Relaxed structures: C2/m TaSb2(10-1) on Pm-3m LaCd(111)

3 cells of TaSb2(10-1) on 4 of LaCd(111), with [101] along [1-21]; the film is strained by +2.1% and +0.3% in the plane and −0.6% along its normal. The learned potential PET-MAD placed the film on the substrate, for up to three pairs of terminations. DFT then relaxed up to 6 Å on each side of the interface, with the rest of the substrate held and the rest of the film rigid, and the same atoms of each slab alone.

The interface (24 Cd, 24 La, 36 Sb and 18 Ta atoms), relaxed in r2SCAN+rVV10:
102
Lattice="0 9.5659 0 -11.0457 0 0 0 0 38.4" pbc="T T F"
Cd -11.042 3.183 7.162
Cd -5.519 3.183 7.162
Cd -8.28 7.966 7.162
Cd -2.758 7.966 7.162
La -8.286 1.587 8.042
La -2.763 1.587 8.042
La -5.524 6.37 8.042
La -0.001 6.37 8.042
Cd -8.288 4.779 8.949
Cd -2.765 4.779 8.949
Cd -5.526 9.562 8.949
Cd -0.004 9.562 8.949
La -5.528 3.186 10.301
La -0.005 3.186 10.301
La -8.29 7.968 10.301
La -2.767 7.968 10.301
Cd -8.288 1.596 11.354
Cd -2.765 1.596 11.354
Cd -5.526 6.379 11.354
Cd -0.004 6.379 11.354
La -5.523 0 12.469
La 0 0 12.469
La -8.284 4.783 12.469
La -2.761 4.783 12.469
Cd -5.523 3.189 13.596
Cd 0 3.189 13.596
Cd -8.284 7.972 13.596
Cd -2.761 7.972 13.596
La -10.99 6.316 14.628
La -8.312 1.575 14.732
La -5.545 6.323 14.792
La -2.77 1.622 14.873
Cd -5.484 9.506 15.561
Cd -0.138 9.405 15.657
Cd -2.727 5.063 15.881
Cd -8.247 4.687 15.998
La -8.324 7.835 16.9
La -0.32 3.237 16.982
La -5.099 3.162 17.145
La -2.891 8.034 17.281
Cd -8.214 2.416 17.777
Cd -0.191 6.404 17.787
Cd -5.678 6.271 18.135
Cd -2.586 1.372 18.513
La -5.944 0.339 18.634
La -10.259 0.194 18.66
La -9.302 4.805 19.888
La -2.714 4.829 19.907
Sb -8.049 7.91 20.329
Sb -4.302 7.849 20.427
Sb -0.761 7.721 20.454
Sb -0.642 2.286 20.557
Sb -8.035 2.017 20.729
Sb -4.451 2.248 20.725
Ta -2.505 0.312 21.632
Ta -9.955 0.229 21.798
Ta -6.164 0.212 21.799
Ta -9.854 6.941 22.435
Ta -6.21 6.904 22.392
Ta -2.545 6.924 22.465
Sb -0.641 4.74 22.675
Sb -7.966 4.702 22.759
Sb -4.394 4.707 22.754
Sb -8.034 8.71 23.699
Sb -4.318 8.732 23.682
Sb -0.732 8.725 23.683
Sb -9.875 1.846 24.236
Sb -6.193 1.846 24.24
Sb -2.513 1.835 24.217
Sb -9.875 5.819 25.009
Sb -6.191 5.848 25.026
Sb -2.51 5.803 25.022
Ta -8.026 3.697 25.527
Ta -4.359 3.691 25.529
Ta -0.665 3.69 25.512
Ta -8.034 0.645 26.199
Ta -4.352 0.645 26.199
Ta -0.67 0.645 26.199
Sb -9.874 8.091 26.765
Sb -6.192 8.091 26.765
Sb -2.51 8.091 26.765
Sb -9.876 2.463 27.499
Sb -6.194 2.463 27.499
Sb -2.512 2.463 27.499
Sb -8.035 5.205 28.066
Sb -4.353 5.205 28.066
Sb -0.671 5.205 28.066
Sb -8.03 9.244 29.09
Sb -4.348 9.244 29.09
Sb -0.666 9.244 29.09
Ta -9.875 6.972 29.369
Ta -6.193 6.972 29.369
Ta -2.511 6.972 29.369
Ta -9.877 3.966 29.919
Ta -6.195 3.966 29.919
Ta -2.513 3.966 29.919
Sb -8.032 2.007 30.815
Sb -4.35 2.007 30.815
Sb -0.668 2.007 30.815
Sb -8.033 5.825 31.324
Sb -4.351 5.825 31.324
Sb -0.669 5.825 31.324

The strained slab of C2/m TaSb2(10-1) alone (36 Sb and 18 Ta atoms), relaxed in r2SCAN+rVV10:
54
Lattice="0 9.5659 0 -11.0457 0 0 0 0 24" pbc="T T F"
Sb -8.029 8.018 6.577
Sb -4.348 8.018 6.577
Sb -0.666 8.018 6.577
Sb -8.029 2.261 7.056
Sb -4.347 2.261 7.056
Sb -0.665 2.261 7.056
Ta -9.87 0.299 7.913
Ta -6.189 0.299 7.913
Ta -2.506 0.299 7.913
Ta -9.87 6.848 8.457
Ta -6.188 6.849 8.457
Ta -2.507 6.848 8.457
Sb -8.03 4.599 8.791
Sb -4.348 4.599 8.791
Sb -0.666 4.599 8.791
Sb -8.029 8.664 9.79
Sb -4.348 8.664 9.79
Sb -0.666 8.664 9.79
Sb -9.871 1.788 10.39
Sb -6.189 1.788 10.39
Sb -2.507 1.788 10.39
Sb -9.871 5.808 11.105
Sb -6.189 5.808 11.105
Sb -2.507 5.808 11.105
Ta -8.03 3.674 11.63
Ta -4.348 3.674 11.63
Ta -0.666 3.674 11.63
Ta -8.03 0.598 12.319
Ta -4.348 0.598 12.319
Ta -0.666 0.598 12.319
Sb -9.87 8.044 12.886
Sb -6.188 8.044 12.886
Sb -2.506 8.044 12.886
Sb -9.871 2.416 13.619
Sb -6.19 2.416 13.619
Sb -2.508 2.416 13.619
Sb -8.03 5.158 14.186
Sb -4.348 5.158 14.186
Sb -0.666 5.158 14.186
Sb -8.025 9.196 15.21
Sb -4.343 9.196 15.21
Sb -0.661 9.196 15.21
Ta -9.87 6.925 15.489
Ta -6.188 6.925 15.489
Ta -2.506 6.925 15.489
Ta -9.872 3.919 16.039
Ta -6.19 3.919 16.039
Ta -2.509 3.919 16.039
Sb -8.027 1.959 16.935
Sb -4.345 1.959 16.935
Sb -0.663 1.959 16.935
Sb -8.029 5.778 17.444
Sb -4.347 5.778 17.444
Sb -0.665 5.778 17.444

The interface (24 Cd, 24 La, 36 Sb and 18 Ta atoms), relaxed in r2SCAN+rVV10:
102
Lattice="0 9.5659 0 -11.0457 0 0 0 0 38.4" pbc="T T F"
La -8.287 4.775 7.079
La -2.764 4.775 7.079
La -5.525 9.558 7.079
La -0.002 9.558 7.079
Cd -5.524 3.183 8.075
Cd -0.002 3.183 8.075
Cd -8.286 7.966 8.075
Cd -2.763 7.966 8.075
La -8.284 1.592 9.161
La -2.761 1.592 9.161
La -5.522 6.375 9.161
La 0.001 6.375 9.161
Cd -5.526 0 10.276
Cd -0.003 0 10.276
Cd -8.287 4.783 10.276
Cd -2.764 4.783 10.276
La -5.529 3.186 11.429
La -0.007 3.186 11.429
La -8.291 7.969 11.429
La -2.768 7.969 11.429
Cd -8.284 1.594 12.53
Cd -2.761 1.594 12.53
Cd -5.523 6.377 12.53
Cd 0 6.377 12.53
La -5.523 0 13.658
La 0 0 13.658
La -8.284 4.783 13.658
La -2.761 4.783 13.658
Cd -5.519 3.208 14.684
Cd -11.035 3.218 14.814
Cd -8.373 7.976 14.829
Cd -2.64 7.926 15.043
La -5.559 6.596 15.544
La -8.319 1.488 15.814
La -2.703 1.513 15.778
La -10.966 6.38 15.879
Cd -2.817 5.216 17.084
Cd -8.159 5.128 17.22
Cd -0.088 9.339 17.232
Cd -5.437 9.449 17.372
La -5.432 3.293 18.049
Cd -5.377 6.531 18.405
La -10.989 3.075 18.493
Cd -7.833 1.701 18.888
Cd -3.02 1.691 18.883
Cd -10.912 6.977 19.254
La -2.962 7.993 19.846
La -7.799 7.978 19.865
Sb -9.027 4.84 20.514
Sb -1.756 4.871 20.517
Sb -5.401 0.975 20.735
Sb -5.387 4.963 20.685
Sb -1.554 1.013 21.122
Sb -9.215 1.004 21.154
Ta -7.192 2.955 21.831
Ta -3.579 2.952 21.814
Ta -10.912 3.042 21.923
Ta -7.273 5.899 22.547
Ta -3.505 5.902 22.548
Ta -10.906 5.999 22.459
Sb -5.388 8.077 22.764
Sb -9.094 8.143 22.908
Sb -1.678 8.144 22.9
Sb -9.066 4.136 23.798
Sb -5.383 4.093 23.792
Sb -1.711 4.136 23.795
Sb -10.91 1.459 24.403
Sb -7.224 1.453 24.36
Sb -3.548 1.453 24.356
Sb -10.911 7 25.134
Sb -7.209 7.026 25.128
Sb -3.562 7.027 25.127
Ta -1.708 9.149 25.649
Ta -5.386 9.157 25.62
Ta -9.065 9.149 25.651
Ta -9.068 2.647 26.321
Ta -5.386 2.647 26.321
Ta -1.704 2.647 26.321
Sb -10.908 4.767 26.887
Sb -7.226 4.767 26.887
Sb -3.544 4.767 26.887
Sb -10.91 0.829 27.62
Sb -7.228 0.829 27.62
Sb -3.546 0.829 27.62
Sb -9.069 7.653 28.188
Sb -5.387 7.653 28.188
Sb -1.705 7.653 28.188
Sb -9.063 3.615 29.212
Sb -5.382 3.615 29.212
Sb -1.7 3.615 29.212
Ta -10.909 5.886 29.491
Ta -7.227 5.886 29.491
Ta -3.545 5.886 29.491
Ta -10.911 8.893 30.041
Ta -7.229 8.893 30.041
Ta -3.547 8.893 30.041
Sb -9.066 1.286 30.937
Sb -5.384 1.286 30.937
Sb -1.702 1.286 30.937
Sb -9.067 7.033 31.446
Sb -5.385 7.033 31.446
Sb -1.703 7.033 31.446
